Relaxed structures from a DFT study of these cases:
- HfCl4 adsorbed on a full inhibitor layer of acetylacetone (enol) (bound by Hacac + OH* → C5H7O2* + H2O; 2.8 per nm²) on Cu2O(100) with 5.6 bridging OH per nm² (a model of copper's native oxide)
- the reaction [C5H7O2]* + HfCl4 → Cl* + [C5H7O2]HfCl3* at a full inhibitor layer of acetylacetone (enol) (bound by Hacac + OH* → C5H7O2* + H2O; 2.8 per nm²) on Cu2O(100) with 5.6 bridging OH per nm² (a model of copper's native oxide)
- the reaction HfCl4 → HfCl3* + Cl* at a full inhibitor layer of acetylacetone (enol) (bound by Hacac + OH* → C5H7O2* + H2O; 2.8 per nm²) on Cu2O(100) with 5.6 bridging OH per nm² (a model of copper's native oxide)
- the reaction O-H* + HfCl4 → O-HfCl3* + HCl at a full inhibitor layer of acetylacetone (enol) (bound by Hacac + OH* → C5H7O2* + H2O; 2.8 per nm²) on Cu2O(100) with 5.6 bridging OH per nm² (a model of copper's native oxide)
- HfCl4 adsorbed on a full inhibitor layer of acetylacetone (enol) (bound by Hacac + OH* → C5H7O2* + H2O; 2.8 per nm²), less one molecule per cell, on Cu2O(100) with 5.6 bridging OH per nm² (a model of copper's native oxide)
- the reaction [C5H7O2]* + HfCl4 → Cl* + [C5H7O2]HfCl3* at a full inhibitor layer of acetylacetone (enol) (bound by Hacac + OH* → C5H7O2* + H2O; 2.8 per nm²), less one molecule per cell, on Cu2O(100) with 5.6 bridging OH per nm² (a model of copper's native oxide)
- the reaction O-H* + HfCl4 → O-HfCl3* + HCl at a full inhibitor layer of acetylacetone (enol) (bound by Hacac + OH* → C5H7O2* + H2O; 2.8 per nm²), less one molecule per cell, on Cu2O(100) with 5.6 bridging OH per nm² (a model of copper's native oxide)

They can include metastable forms and reference structures, such as a clean host or a free molecule. Learned potentials proposed many of the starting structures, and made any amorphous part.

A slab (C20Cl4Cu64H40HfO44), relaxed in r2SCAN+rVV10 with the first 56 atoms held:
173
Lattice="11.9648 0 0 0 11.9648 0 0 0 30" pbc="T T F"
H 2.984 0.804 6.008
H 8.967 0.816 6.012
H 5.975 3.802 6.002
H 11.955 3.81 6.005
H 2.991 6.791 6.003
H 8.97 6.787 6
H 5.982 9.79 6.003
H 11.963 9.783 6.015
O 5.976 2.989 6.521
O 11.957 2.994 6.521
O 2.989 5.976 6.522
O 8.971 5.975 6.521
O 5.98 8.975 6.521
O 11.962 8.967 6.53
O 2.984 11.954 6.526
O 8.966 11.963 6.525
Cu 1.565 0.014 7.71
Cu 4.402 0.014 7.711
Cu 7.549 0.019 7.712
Cu 10.384 0.017 7.71
Cu 1.411 3.013 7.706
Cu 4.558 3.011 7.706
Cu 7.394 3.013 7.707
Cu 10.54 3.014 7.707
Cu 1.57 6.001 7.707
Cu 4.406 5.999 7.709
Cu 7.552 5.999 7.706
Cu 10.388 6.001 7.708
Cu 1.416 8.988 7.714
Cu 4.563 8.997 7.707
Cu 7.397 8.995 7.708
Cu 10.542 8.988 7.713
O 5.975 0.001 8.656
O 2.984 2.989 8.651
O 8.967 2.991 8.653
O 5.98 5.982 8.652
O 11.962 5.983 8.652
O 2.992 8.972 8.655
O 8.968 8.971 8.656
O 11.957 11.963 8.655
Cu 2.983 1.487 9.713
Cu 5.978 1.505 9.71
Cu 8.969 1.488 9.714
Cu 11.959 1.503 9.708
Cu 2.985 4.491 9.708
Cu 5.98 4.481 9.716
Cu 8.97 4.493 9.71
Cu 11.96 4.482 9.714
Cu 2.989 7.469 9.715
Cu 5.978 7.486 9.708
Cu 8.969 7.469 9.718
Cu 11.961 7.485 9.71
Cu 2.986 10.476 9.71
Cu 5.977 10.463 9.717
Cu 8.969 10.476 9.71
Cu 11.958 10.46 9.715
O 5.885 2.99 10.772
O 11.954 2.985 10.775
O 2.841 5.975 10.796
O 9.05 5.982 10.783
O 0.119 8.969 10.796
O 6.04 8.977 10.814
O 2.916 11.96 10.786
O 9.034 11.961 10.791
Cu 7.47 6.092 11.711
Cu 4.35 3.041 11.8
Cu 7.441 2.99 11.754
Cu 10.448 2.981 11.802
Cu 4.378 6.087 11.788
Cu 4.458 11.871 11.787
Cu 1.439 3.022 11.876
Cu 10.491 5.937 11.928
Cu 1.585 8.838 11.925
Cu 4.573 8.935 11.946
Cu 7.55 9.019 11.905
Cu 10.627 8.963 11.918
Cu 1.44 11.936 11.887
Cu 7.539 11.933 11.857
Cu 10.479 11.944 11.93
Cu 1.423 5.885 11.979
O 5.947 6.257 12.724
O 8.941 3.054 12.806
O 5.982 11.826 12.812
O 2.899 3.153 12.946
O 3.077 8.732 13.027
O 9.104 9.015 12.951
O 11.958 11.897 13.021
O 11.914 5.87 13.073
Cu 5.931 4.588 13.513
Cu 5.859 1.531 13.577
Cu 2.99 1.479 13.696
Cu 11.854 1.644 13.746
Cu 8.626 4.67 13.656
Cu 3.341 4.734 13.812
Cu 0.141 7.57 13.818
Cu 3.03 10.405 13.788
Cu 8.906 1.552 13.894
Cu 8.84 7.453 13.878
Cu 6.153 7.681 13.886
Cu 0.261 10.303 13.922
Cu 9.064 10.613 13.869
Cu 6.095 10.409 14.008
Cu 3.489 7.355 14.188
O 5.826 3.083 14.573
Cu 11.042 5.099 14.58
O 8.144 6.049 14.839
O 3.041 11.954 14.774
O 9.012 0.09 15.074
O 11.614 2.976 15.054
H 6.684 3.074 15.059
O 0.548 8.902 15.078
H 3.913 0.01 15.223
O 6.333 8.983 15.233
O 3.85 5.859 15.299
O 8.163 2.723 15.638
H 8.681 5.79 15.62
H 10.039 7.743 15.675
O 5.526 11.656 15.744
H 1.643 1.487 15.952
H 4.475 3.424 16.046
Cl 1.037 5.907 16.131
H 0.201 0.541 16.186
O 10.035 4.949 16.248
C 11.836 2.64 16.287
C 8.991 0.034 16.383
H 2.76 3.678 16.393
C 0.718 1.443 16.534
C 3.902 5.425 16.512
C 6.426 8.962 16.536
H 8.852 9.912 16.482
H 6.443 6.832 16.616
H 10.488 10.55 16.619
C 3.774 3.956 16.701
C 8.072 2.298 16.815
O 3.071 8.208 16.863
Hf 1.038 8.293 16.856
C 9.451 10.707 16.927
C 5.579 11.275 16.939
H 7.976 7.596 16.958
Cl 10.38 7.806 16.983
C 6.902 7.679 17.125
C 8.571 1.042 17.223
C 10.42 4.396 17.326
C 6.136 10.037 17.349
C 11.304 3.314 17.378
H 7.413 4.196 17.54
H 4.851 1.195 17.623
H 0.949 1.305 17.587
C 4.102 6.244 17.636
H 6.263 2.876 17.739
H 3.903 3.67 17.743
C 7.321 3.144 17.807
C 3.731 7.562 17.79
Cl 1.003 10.464 17.889
C 4.927 0.171 17.984
H 9.393 10.643 18.012
H 3.908 11.763 18.146
H 6.716 7.629 18.196
H 8.572 0.815 18.28
H 11.575 2.945 18.357
H 6.238 9.871 18.412
H 9.012 5.536 18.482
H 4.459 5.743 18.528
C 9.93 4.968 18.623
H 7.642 2.977 18.834
H 5.454 0.137 18.939
H 3.984 9.339 18.928
H 10.697 5.654 18.999
Cl 0.67 7.359 19.139
C 3.94 8.265 19.09
H 9.782 4.193 19.375
H 4.834 7.911 19.601
H 3.073 8.065 19.727

A slab (C20Cl3Cu64H39HfO44), relaxed in r2SCAN+rVV10 with the first 56 atoms held:
171
Lattice="11.9648 0 0 0 11.9648 0 0 0 30" pbc="T T F"
H 2.984 0.804 6.008
H 8.967 0.816 6.012
H 5.975 3.802 6.002
H 11.955 3.81 6.005
H 2.991 6.791 6.003
H 8.97 6.787 6
H 5.982 9.79 6.003
H 11.963 9.783 6.015
O 5.976 2.989 6.521
O 11.957 2.994 6.521
O 2.989 5.976 6.522
O 8.971 5.975 6.521
O 5.98 8.975 6.521
O 11.962 8.967 6.53
O 2.984 11.954 6.526
O 8.966 11.963 6.525
Cu 1.565 0.014 7.71
Cu 4.402 0.014 7.711
Cu 7.549 0.019 7.712
Cu 10.384 0.017 7.71
Cu 1.411 3.013 7.706
Cu 4.558 3.011 7.706
Cu 7.394 3.013 7.707
Cu 10.54 3.014 7.707
Cu 1.57 6.001 7.707
Cu 4.406 5.999 7.709
Cu 7.552 5.999 7.706
Cu 10.388 6.001 7.708
Cu 1.416 8.988 7.714
Cu 4.563 8.997 7.707
Cu 7.397 8.995 7.708
Cu 10.542 8.988 7.713
O 5.975 0.001 8.656
O 2.984 2.989 8.651
O 8.967 2.991 8.653
O 5.98 5.982 8.652
O 11.962 5.983 8.652
O 2.992 8.972 8.655
O 8.968 8.971 8.656
O 11.957 11.963 8.655
Cu 2.983 1.487 9.713
Cu 5.978 1.505 9.71
Cu 8.969 1.488 9.714
Cu 11.959 1.503 9.708
Cu 2.985 4.491 9.708
Cu 5.98 4.481 9.716
Cu 8.97 4.493 9.71
Cu 11.96 4.482 9.714
Cu 2.989 7.469 9.715
Cu 5.978 7.486 9.708
Cu 8.969 7.469 9.718
Cu 11.961 7.485 9.71
Cu 2.986 10.476 9.71
Cu 5.977 10.463 9.717
Cu 8.969 10.476 9.71
Cu 11.958 10.46 9.715
O 5.94 2.989 10.77
O 11.917 2.99 10.768
O 2.837 5.977 10.793
O 9.057 5.981 10.794
O 0.121 8.969 10.793
O 6.009 8.974 10.81
O 2.912 11.96 10.789
O 9.028 11.96 10.796
Cu 7.462 6.066 11.722
Cu 1.423 2.997 11.833
Cu 4.398 2.994 11.771
Cu 7.475 2.971 11.781
Cu 10.424 2.984 11.81
Cu 4.371 6.084 11.79
Cu 4.447 11.865 11.806
Cu 1.433 0.004 11.893
Cu 10.47 0.014 11.941
Cu 1.563 8.909 11.942
Cu 7.522 8.996 11.888
Cu 10.617 8.951 11.887
Cu 7.534 11.903 11.866
Cu 1.447 5.919 12.008
Cu 10.492 5.962 11.971
Cu 4.556 8.968 11.953
O 5.926 6.207 12.746
O 5.975 11.771 12.821
O 8.952 3.013 12.863
O 2.914 3.081 12.86
O 9.091 8.956 12.894
O 11.951 0.026 13.034
O 3.053 8.872 13.032
O 11.948 5.934 13.113
Cu 5.91 4.535 13.535
Cu 5.874 1.465 13.608
Cu 2.939 1.478 13.74
Cu 11.826 1.755 13.747
Cu 8.612 4.624 13.699
Cu 3.238 4.673 13.729
Cu 8.794 7.364 13.77
Cu 2.92 10.52 13.831
Cu 9.118 10.533 13.836
Cu 8.937 1.477 13.916
Cu 0.105 7.594 13.939
Cu 6.169 7.621 13.928
Cu 0.148 10.371 13.926
Cu 6.138 10.342 14.004
Cu 3.41 7.419 14.1
O 5.861 3.022 14.598
Cu 11.029 5.278 14.614
O 8.076 6.013 14.824
O 2.897 0.058 14.89
H 6.722 3.015 15.077
O 11.57 3.11 15.06
O 9.082 11.947 15.068
O 3.606 5.873 15.153
O 0.31 8.99 15.161
H 3.764 0.025 15.348
O 6.425 8.937 15.257
H 8.646 5.888 15.609
O 8.226 2.625 15.661
O 5.407 11.531 15.708
H 11.774 0.613 16.006
H 4.531 3.483 16.014
H 1.353 1.394 16.186
C 11.637 2.719 16.292
H 2.811 3.724 16.348
O 10.135 5.295 16.295
C 3.926 5.498 16.342
H 9.502 9.783 16.282
C 9.099 11.88 16.374
C 6.7 9.015 16.532
C 0.325 1.407 16.561
C 3.819 4.046 16.634
O 3.118 8.266 16.633
C 8.191 2.191 16.84
H 6.943 6.918 16.809
H 8.448 7.827 16.796
Hf 1.07 8.587 16.864
C 9.675 10.637 16.941
C 5.692 11.273 16.904
Cl 1.07 6.159 16.992
H 10.759 10.769 17.019
C 7.407 7.848 17.139
C 8.678 0.922 17.221
C 10.42 4.636 17.347
C 6.389 10.109 17.314
C 11.133 3.434 17.374
C 4.33 6.383 17.354
H 5.048 1.242 17.518
C 3.864 7.672 17.515
H 0.323 1.146 17.617
H 7.728 4.113 17.64
H 3.971 3.834 17.691
H 6.457 2.911 17.814
Cl 1.715 10.715 17.803
C 7.538 3.066 17.874
H 9.307 10.419 17.94
C 5.205 0.258 17.96
H 4.798 5.932 18.22
H 7.41 7.909 18.226
H 8.712 0.695 18.278
H 11.296 2.995 18.349
H 4.233 11.866 18.32
H 6.657 10.041 18.36
H 9.07 5.819 18.515
C 9.981 5.234 18.648
Cl 11.327 8.469 18.561
H 4.125 9.425 18.71
H 5.884 0.322 18.811
C 4.035 8.35 18.839
H 7.857 2.836 18.89
H 10.759 5.934 18.966
H 9.843 4.484 19.425
H 4.888 7.952 19.387
H 3.134 8.171 19.44

A slab (C20Cl4Cu64H40HfO44), relaxed in r2SCAN+rVV10 with the first 56 atoms held:
173
Lattice="11.9648 0 0 0 11.9648 0 0 0 30" pbc="T T F"
H 2.984 0.804 6.008
H 8.967 0.816 6.012
H 5.975 3.802 6.002
H 11.955 3.81 6.005
H 2.991 6.791 6.003
H 8.97 6.787 6
H 5.982 9.79 6.003
H 11.963 9.783 6.015
O 5.976 2.989 6.521
O 11.957 2.994 6.521
O 2.989 5.976 6.522
O 8.971 5.975 6.521
O 5.98 8.975 6.521
O 11.962 8.967 6.53
O 2.984 11.954 6.526
O 8.966 11.963 6.525
Cu 1.565 0.014 7.71
Cu 4.402 0.014 7.711
Cu 7.549 0.019 7.712
Cu 10.384 0.017 7.71
Cu 1.411 3.013 7.706
Cu 4.558 3.011 7.706
Cu 7.394 3.013 7.707
Cu 10.54 3.014 7.707
Cu 1.57 6.001 7.707
Cu 4.406 5.999 7.709
Cu 7.552 5.999 7.706
Cu 10.388 6.001 7.708
Cu 1.416 8.988 7.714
Cu 4.563 8.997 7.707
Cu 7.397 8.995 7.708
Cu 10.542 8.988 7.713
O 5.975 0.001 8.656
O 2.984 2.989 8.651
O 8.967 2.991 8.653
O 5.98 5.982 8.652
O 11.962 5.983 8.652
O 2.992 8.972 8.655
O 8.968 8.971 8.656
O 11.957 11.963 8.655
Cu 2.983 1.487 9.713
Cu 5.978 1.505 9.71
Cu 8.969 1.488 9.714
Cu 11.959 1.503 9.708
Cu 2.985 4.491 9.708
Cu 5.98 4.481 9.716
Cu 8.97 4.493 9.71
Cu 11.96 4.482 9.714
Cu 2.989 7.469 9.715
Cu 5.978 7.486 9.708
Cu 8.969 7.469 9.718
Cu 11.961 7.485 9.71
Cu 2.986 10.476 9.71
Cu 5.977 10.463 9.717
Cu 8.969 10.476 9.71
Cu 11.958 10.46 9.715
O 9.088 0.001 10.789
O -0.001 2.981 10.789
O 5.976 2.992 10.783
O 2.882 5.977 10.793
O 8.945 5.983 10.785
O 0.266 8.968 10.78
O 5.87 8.973 10.783
O 2.85 11.957 10.791
Cu 4.424 11.96 11.745
Cu 7.528 0.04 11.772
Cu 4.472 3.032 11.845
Cu 7.502 2.977 11.823
Cu 4.385 5.995 11.845
Cu 7.389 6.031 11.788
Cu 7.425 9.009 11.763
Cu 10.701 9.009 11.779
Cu 1.447 3.013 11.918
Cu 10.512 2.987 11.908
Cu 1.375 5.916 11.856
Cu 10.45 5.918 11.853
Cu 1.401 11.839 11.938
Cu 10.541 11.898 11.935
Cu 4.5 8.819 12.003
Cu 1.609 8.766 12.06
O 9.069 9.074 12.593
O 5.966 0.005 12.728
O 8.99 3.037 12.907
O 2.981 3.1 12.916
O 5.892 6.107 12.881
O 11.895 5.877 12.975
O 11.945 11.665 13.109
O 3.105 8.531 13.165
Cu 8.992 7.567 13.622
Cu 11.699 7.71 13.634
Cu 8.899 10.594 13.598
Cu 2.98 1.429 13.678
Cu 6.029 1.581 13.716
Cu 8.749 4.678 13.707
Cu 2.785 4.789 13.702
Cu 3.165 10.294 13.73
Cu 6.057 4.503 13.764
Cu 6.079 10.453 13.825
Cu 0.18 1.344 13.918
Cu 6.185 7.617 13.883
Cu 8.919 1.534 13.971
Cu 0.003 4.325 14.002
Cu 0.564 10.021 14.008
Cu 1.988 7.963 14.606
O 3.128 11.877 14.733
O 8.717 6.19 14.783
O 6.106 3.036 14.872
O 8.924 11.892 14.929
O 0.228 2.781 15.121
O 6.257 9.036 15.093
O 2.909 6.015 15.168
H 4.012 11.933 15.166
H 6.966 3.003 15.338
H 9.546 5.985 15.294
O 5.616 11.747 15.527
H 2.616 3.541 15.687
O 10.828 5.09 15.71
H 1.89 11.16 15.738
H 9.008 9.55 15.79
H 4.368 3.608 15.923
Cl 0.19 7.763 15.939
O 8.572 2.528 15.967
O 1.225 10.466 15.957
H 10.658 10.085 16.064
C 3.357 5.463 16.241
C 9.231 11.623 16.176
C 3.405 3.97 16.31
C 0.311 2.707 16.432
H 7.943 7.495 16.41
C 6.558 9.1 16.369
C 9.625 10.209 16.408
H 1.893 1.289 16.461
H 0.29 0.618 16.747
C 5.966 11.507 16.718
H 6.315 7.043 16.834
C 11.011 4.779 16.913
C 0.938 1.473 16.964
C 7.062 7.833 16.963
O 3.082 8.355 17.026
C 8.775 1.943 17.061
C 6.448 10.246 17.135
C 9.191 0.59 17.186
H 6.22 1.574 17.259
H 3.293 3.617 17.336
C 11.801 3.67 17.295
C 3.868 6.15 17.349
H 9.576 9.912 17.451
C 5.821 0.66 17.701
C 3.764 7.485 17.699
Hf 1.44 9.505 17.713
H 9.246 5.574 17.766
H 4.754 0.825 17.87
H 10.645 6.643 17.867
H 1.087 1.51 18.04
C 10.322 5.605 17.959
H 7.3 7.943 18.019
H 7.927 3.578 18.146
H 4.348 5.52 18.087
H 9.427 0.23 18.178
H 6.756 10.157 18.168
C 8.546 2.704 18.34
H 11.96 3.498 18.35
H 6.293 0.452 18.66
H 9.507 3.039 18.735
Cl 3.022 10.991 18.677
H 4.892 8.898 18.821
Cl 11.656 10.659 18.893
H 10.524 5.269 18.974
C 4.413 7.932 18.97
H 8.084 2.077 19.102
Cl 0.996 7.605 19.171
H 5.13 7.198 19.332
H 3.641 8.072 19.73

A slab (C20Cu64H40O44), relaxed in r2SCAN+rVV10 with the first 56 atoms held:
168
Lattice="11.9648 0 0 0 11.9648 0 0 0 27.5" pbc="T T F"
H 2.984 0.804 6.008
H 8.967 0.816 6.012
H 5.975 3.802 6.002
H 11.955 3.81 6.005
H 2.991 6.791 6.003
H 8.97 6.787 6
H 5.982 9.79 6.003
H 11.963 9.783 6.015
O 5.976 2.989 6.521
O 11.957 2.994 6.521
O 2.989 5.976 6.522
O 8.971 5.975 6.521
O 5.98 8.975 6.521
O 11.962 8.967 6.53
O 2.984 11.954 6.526
O 8.966 11.963 6.525
Cu 1.565 0.014 7.71
Cu 4.402 0.014 7.711
Cu 7.549 0.019 7.711
Cu 10.384 0.017 7.71
Cu 1.411 3.013 7.706
Cu 4.558 3.011 7.706
Cu 7.394 3.013 7.707
Cu 10.54 3.014 7.707
Cu 1.57 6.001 7.706
Cu 4.406 5.999 7.708
Cu 7.552 5.999 7.706
Cu 10.388 6.001 7.708
Cu 1.416 8.988 7.714
Cu 4.563 8.997 7.706
Cu 7.397 8.995 7.708
Cu 10.542 8.988 7.713
O 5.975 0.001 8.656
O 2.984 2.989 8.651
O 8.967 2.991 8.653
O 5.98 5.982 8.652
O 11.962 5.983 8.652
O 2.992 8.972 8.655
O 8.968 8.971 8.656
O 11.957 11.963 8.655
Cu 2.983 1.487 9.713
Cu 5.978 1.505 9.71
Cu 8.969 1.488 9.714
Cu 11.959 1.503 9.708
Cu 2.985 4.491 9.708
Cu 5.98 4.481 9.716
Cu 8.97 4.493 9.71
Cu 11.96 4.482 9.714
Cu 2.989 7.469 9.715
Cu 5.978 7.486 9.708
Cu 8.969 7.469 9.718
Cu 11.961 7.485 9.71
Cu 2.986 10.476 9.71
Cu 5.977 10.463 9.717
Cu 8.969 10.476 9.71
Cu 11.958 10.46 9.715
O 6.044 2.991 10.791
O 11.904 2.989 10.788
O 2.948 5.977 10.789
O 9.011 5.978 10.791
O 0.056 8.97 10.79
O 5.923 8.97 10.789
O 3.035 11.963 10.788
O 8.924 11.962 10.79
Cu 4.526 2.953 11.825
Cu 7.499 5.945 11.836
Cu 10.503 8.931 11.823
Cu 1.521 11.931 11.828
Cu 7.49 0.004 11.935
Cu 1.427 2.986 11.855
Cu 7.526 2.975 11.89
Cu 10.479 2.994 11.948
Cu 1.51 5.984 11.932
Cu 4.426 5.971 11.87
Cu 10.502 5.972 11.875
Cu 1.541 8.956 11.884
Cu 4.499 8.976 11.947
Cu 7.406 8.963 11.86
Cu 4.521 11.96 11.879
Cu 10.406 11.957 11.862
O 2.982 2.958 12.821
O 8.961 8.932 12.823
O 11.952 11.936 12.842
O 5.968 5.952 12.855
O 8.988 2.963 13.007
O 0.009 5.969 12.977
O 3.004 8.947 12.998
O 5.991 11.956 12.983
Cu 2.994 1.42 13.816
Cu 0.075 1.531 13.8
Cu 6.043 4.404 13.837
Cu 3.081 4.509 13.787
Cu 8.993 7.396 13.82
Cu 6.05 7.516 13.808
Cu 0.048 10.39 13.824
Cu 9.073 10.493 13.775
Cu 6.023 1.596 13.89
Cu 8.964 4.586 13.883
Cu 0.018 7.577 13.88
Cu 2.973 10.569 13.876
Cu 0.002 4.42 14.015
Cu 3.02 7.396 14.034
Cu 5.984 10.404 14.016
Cu 9.001 1.418 14.052
O 3.008 0.049 15.042
O 9.007 6.029 15.05
O 0.088 9.018 15.048
O 0.11 2.868 15.109
O 6.096 3.033 15.063
O 3.12 5.827 15.111
O 6.082 8.855 15.116
O 9.12 11.804 15.109
H 3.905 0.028 15.433
H 6.996 3.011 15.446
H 9.903 6.007 15.441
H 0.987 8.991 15.434
O 11.581 5.546 15.879
O 2.636 8.49 15.915
O 5.566 11.529 15.876
O 8.647 2.496 15.956
H 8.761 9.506 16.317
H 11.721 0.626 16.408
H 1.468 0.992 16.432
C 0.198 2.701 16.399
H 2.811 3.553 16.363
H 4.513 3.956 16.411
C 3.208 5.638 16.398
H 5.782 6.611 16.422
H 7.485 7.013 16.445
C 6.18 8.695 16.406
H 10.465 9.9 16.398
C 9.172 11.588 16.393
C 0.498 1.307 16.836
C 3.533 4.242 16.812
C 6.508 7.31 16.848
C 9.48 10.184 16.788
C 11.712 5.078 17.037
C 5.7 11.068 17.036
C 8.692 1.975 17.097
C 2.745 8.003 17.067
C 8.977 0.609 17.346
C 0.053 3.724 17.321
C 3.043 6.643 17.336
C 6.022 9.72 17.326
H 5.919 1.014 17.947
H 0.491 1.208 17.92
H 3.519 4.12 17.894
H 11.888 7.002 17.929
H 6.504 7.214 17.933
H 9.449 10.044 17.867
H 3.018 9.876 18.033
H 7.455 3.377 18.108
C 5.453 0.056 18.179
C 11.478 6.026 18.186
C 2.505 8.934 18.227
H 4.375 0.234 18.254
C 8.414 2.878 18.27
H 9.178 3.659 18.295
H 10.397 6.152 18.315
H 1.434 9.157 18.276
H 9.033 0.292 18.378
H 0.164 3.447 18.362
H 3.142 6.351 18.373
H 6.139 9.449 18.367
H 11.901 5.672 19.126
H 5.813 11.646 19.136
H 8.397 2.353 19.224
H 2.822 8.52 19.183

A slab (C20Cu64H40O44), relaxed in r2SCAN+rVV10 with the first 56 atoms held:
168
Lattice="11.9648 0 0 0 11.9648 0 0 0 27.5" pbc="T T F"
H 2.984 0.804 6.008
H 8.967 0.816 6.012
H 5.975 3.802 6.002
H 11.955 3.81 6.005
H 2.991 6.791 6.003
H 8.97 6.787 6
H 5.982 9.79 6.003
H 11.963 9.783 6.015
O 5.976 2.989 6.521
O 11.957 2.994 6.521
O 2.989 5.976 6.522
O 8.971 5.975 6.521
O 5.98 8.975 6.521
O 11.962 8.967 6.53
O 2.984 11.954 6.526
O 8.966 11.963 6.525
Cu 1.565 0.014 7.71
Cu 4.402 0.014 7.711
Cu 7.549 0.019 7.711
Cu 10.384 0.017 7.71
Cu 1.411 3.013 7.706
Cu 4.558 3.011 7.706
Cu 7.394 3.013 7.707
Cu 10.54 3.014 7.707
Cu 1.57 6.001 7.706
Cu 4.406 5.999 7.708
Cu 7.552 5.999 7.706
Cu 10.388 6.001 7.708
Cu 1.416 8.988 7.714
Cu 4.563 8.997 7.706
Cu 7.397 8.995 7.708
Cu 10.542 8.988 7.713
O 5.975 0.001 8.656
O 2.984 2.989 8.651
O 8.967 2.991 8.653
O 5.98 5.982 8.652
O 11.962 5.983 8.652
O 2.992 8.972 8.655
O 8.968 8.971 8.656
O 11.957 11.963 8.655
Cu 2.983 1.487 9.713
Cu 5.978 1.505 9.71
Cu 8.969 1.488 9.714
Cu 11.959 1.503 9.708
Cu 2.985 4.491 9.708
Cu 5.98 4.481 9.716
Cu 8.97 4.493 9.71
Cu 11.96 4.482 9.714
Cu 2.989 7.469 9.715
Cu 5.978 7.486 9.708
Cu 8.969 7.469 9.718
Cu 11.961 7.485 9.71
Cu 2.986 10.476 9.71
Cu 5.977 10.463 9.717
Cu 8.969 10.476 9.71
Cu 11.958 10.46 9.715
O 6.039 2.991 10.789
O 11.904 2.989 10.787
O 2.946 5.976 10.789
O 9.022 5.978 10.792
O 0.054 8.97 10.792
O 5.925 8.97 10.79
O 3.03 11.962 10.789
O 8.934 11.962 10.79
Cu 4.519 2.952 11.82
Cu 7.509 5.945 11.833
Cu 10.504 8.936 11.83
Cu 1.519 11.927 11.835
Cu 7.497 0.001 11.932
Cu 1.425 2.979 11.853
Cu 7.522 2.982 11.886
Cu 10.479 2.991 11.945
Cu 1.513 5.982 11.936
Cu 4.43 5.97 11.861
Cu 10.509 5.974 11.882
Cu 1.539 8.96 11.888
Cu 4.496 8.97 11.945
Cu 7.411 8.961 11.859
Cu 4.522 11.954 11.873
Cu 10.411 11.952 11.87
O 2.977 2.952 12.821
O 5.973 5.947 12.846
O 8.962 8.938 12.833
O 11.954 11.927 12.855
O 8.986 2.971 12.999
O 0.015 5.968 12.984
O 3.003 8.947 13.002
O 5.995 11.946 12.973
Cu 3.035 1.417 13.818
Cu 0.066 1.526 13.806
Cu 6.028 4.403 13.831
Cu 3.075 4.506 13.784
Cu 9.017 7.401 13.829
Cu 6.041 7.506 13.805
Cu 0.061 10.384 13.842
Cu 9.04 10.489 13.804
Cu 6.003 1.592 13.873
Cu 8.992 4.587 13.889
Cu 0.034 7.577 13.887
Cu 3.006 10.568 13.883
Cu 8.975 1.416 14.031
Cu 0.009 4.42 14.024
Cu 3.001 7.4 14.045
Cu 5.999 10.401 14.015
O 3.069 0.05 15.045
O 0.104 2.862 15.113
O 6.052 3.026 15.05
O 3.122 5.825 15.108
O 9.047 6.032 15.055
O 6.083 8.845 15.108
O 0.096 9.011 15.064
O 9.084 11.819 15.116
H 3.966 0.026 15.435
H 6.947 3.001 15.446
H 9.944 6.011 15.446
H 0.993 8.984 15.454
O 8.608 2.526 15.908
O 11.617 5.542 15.9
O 2.647 8.485 15.942
O 5.643 11.529 15.886
H 2.796 3.536 16.326
H 11.771 0.609 16.405
H 1.513 1 16.404
C 0.22 2.69 16.401
H 4.496 3.939 16.405
C 3.195 5.62 16.394
H 5.739 6.606 16.416
H 7.456 6.958 16.397
C 6.199 8.677 16.396
H 8.803 9.558 16.397
H 10.508 9.961 16.412
C 9.202 11.643 16.403
C 0.545 1.299 16.825
C 3.51 4.22 16.795
C 6.498 7.281 16.825
C 9.534 10.253 16.825
C 5.795 11.061 17.04
C 8.76 2.052 17.061
C 11.753 5.067 17.054
C 2.73 7.977 17.088
C 9.066 0.695 17.333
C 0.083 3.708 17.33
C 3.021 6.614 17.342
C 6.084 9.701 17.32
H 5.978 1.028 17.915
H 0.558 1.193 17.909
H 3.48 4.086 17.875
H 6.518 7.179 17.909
H 9.538 10.145 17.909
H 9.027 3.952 17.979
H 0.006 6.979 17.967
H 1.52 9.384 18.129
C 5.604 0.044 18.197
C 8.56 2.996 18.219
C 11.538 6.009 18.212
H 3.247 9.683 18.24
H 7.487 3.181 18.334
H 10.461 6.159 18.34
C 2.489 8.896 18.258
H 4.531 0.145 18.389
H 9.197 0.414 18.37
H 0.207 3.427 18.367
H 3.1 6.307 18.376
H 6.216 9.425 18.358
H 11.95 5.635 19.149
H 6.088 11.666 19.112
H 8.951 2.61 19.159
H 2.517 8.385 19.22
